Relaxed point defects in TiHgGa2 (P4/mmm)

Each is one defect in a periodic cell, named by the atoms that it adds and removes. Nearby atoms may have rearranged, and its site needn't be the most stable one. Unless it was free, the lattice is the bulk crystal's, which may come from another functional.

One interstitial H atom (Ga16HHg8Ti8), relaxed in r2SCAN with the lattice free:
33
Lattice="8.3227 0.002 0 4.1603 -4.1603 -7.8725 -16.6413 16.6414 15.745" pbc="T T T"
Hg 2.085 -2.085 -3.978
Hg 6.253 -2.07 -3.986
Ga 2.081 0.007 -1.997
Ga 6.276 0.013 -2.003
Ti 4.172 0.007 -0.068
Hg -2.076 2.075 -0.033
Hg 2.092 2.09 -0.026
Ga 4.176 2.111 1.93
Ga -0.051 2.305 1.93
Ga -2.094 4.199 1.93
Ga 2.113 4.173 1.93
Ga -0.006 6.168 1.93
Ti -4.143 4.176 3.909
Ti 0.009 4.17 3.928
Hg -6.243 6.243 3.894
Hg -2.059 6.259 3.916
Ga -4.151 6.24 5.876
Ga 0.015 6.274 5.864
Ga -6.239 8.328 5.858
Ga -2.045 8.334 5.864
Ti -8.303 8.336 7.824
Ti -4.152 8.33 7.805
Hg -10.404 10.403 7.839
Hg -6.22 10.42 7.817
Ti -12.454 12.506 7.941
Ga -8.28 10.385 9.803
Ga -10.174 12.427 9.803
Ga -6.311 12.473 9.803
H -12 12.959 9.803
Ti -12.454 12.506 11.665
Ti -8.309 12.488 11.801
Ga -12.472 14.56 13.73
Ga -8.306 14.595 13.742
